Relaxed structures: In0.875Al0.0625Ga0.0625As/InAs0.3125P0.6875 on InP(001)

Each layer is strained to the substrate's lattice, and an alloy is one quasirandom cell.

A superlattice of the two layers (Al2As33GaIn45P15), relaxed in r2SCAN:
96
Lattice="8.3226 0 0 0 8.3226 0 0 0 36.6181" pbc="T T T"
In 4.155 0.05 0.736
In 0.006 0.006 0.772
Al 4.165 4.106 0.756
In 8.315 4.153 0.807
As 2.192 4.132 2.239
As 6.126 4.142 2.239
As 2.09 0.021 2.328
As 6.232 0.01 2.306
In 2.107 6.216 3.827
In 6.214 6.221 3.824
In 2.098 2.101 3.902
In 6.228 2.095 3.861
As 8.302 2.086 5.445
As 4.163 6.239 5.419
As 8.319 6.231 5.372
As 4.186 2.078 5.472
In 4.188 4.182 7.006
In 8.296 4.187 6.991
In 4.186 8.296 7.009
In 8.296 8.291 6.997
As 2.079 4.162 8.516
As 2.087 8.32 8.538
As 6.245 4.26 8.614
As 6.233 8.22 8.636
In 2.105 2.093 10.088
In 6.223 2.092 10.088
In 2.103 6.229 10.089
Ga 6.227 6.226 10.09
As 8.228 6.243 11.512
As 0.004 2.073 11.61
As 4.262 6.149 11.599
As 4.164 2.176 11.698
Al 4.182 4.186 13.106
In 8.309 4.186 13.117
In 4.184 8.297 13.123
In 8.299 8.292 13.129
As 2.187 4.196 14.554
As 6.14 4.172 14.583
As 2.081 8.299 14.666
As 6.242 8.318 14.716
In 2.103 2.115 16.164
In 6.223 2.126 16.206
In 2.096 6.215 16.225
In 6.229 6.202 16.227
As 0.01 2.123 17.737
As 4.152 2.104 17.779
As -0.001 6.203 17.785
As 4.163 6.22 17.806
In 4.193 0.008 19.322
In 8.289 0.02 19.289
In 0.004 4.143 19.393
In 4.158 4.155 19.39
As 2.075 0.015 20.842
P 6.246 0.018 20.813
P 2.085 4.146 20.871
P 6.238 4.146 20.859
In 6.205 2.065 22.338
In 6.243 6.26 22.286
In 2.121 2.115 22.401
In 2.078 6.207 22.351
P 4.182 2.072 23.891
As 8.304 2.072 23.891
As 4.182 6.251 23.884
As 8.301 6.251 23.886
In 4.164 0.039 25.432
In 4.211 4.122 25.396
In 8.271 4.162 25.435
In 8.321 0.001 25.471
P 2.089 0.007 26.925
P 6.234 0.005 26.928
As 2.087 4.158 26.927
P 6.233 4.157 26.935
In 6.246 2.081 28.405
In 6.239 6.243 28.398
In 2.08 6.287 28.444
In 2.075 2.039 28.451
P 4.176 2.078 29.883
P 8.305 2.07 29.905
P 4.176 6.247 29.884
P 8.305 6.255 29.906
In 4.21 0.001 31.344
In 4.163 4.163 31.346
In 8.269 0.007 31.399
In 8.318 4.157 31.369
P 2.092 4.155 32.823
P 6.228 4.157 32.831
As 2.107 0.011 32.882
P 6.209 0.011 32.902
In 6.211 6.218 34.324
In 6.176 2.113 34.354
In 2.147 2.151 34.385
In 2.11 6.179 34.351
As 8.316 2.094 35.843
P 4.169 2.198 35.945
As 8.317 6.228 35.857
As 4.167 6.128 35.963
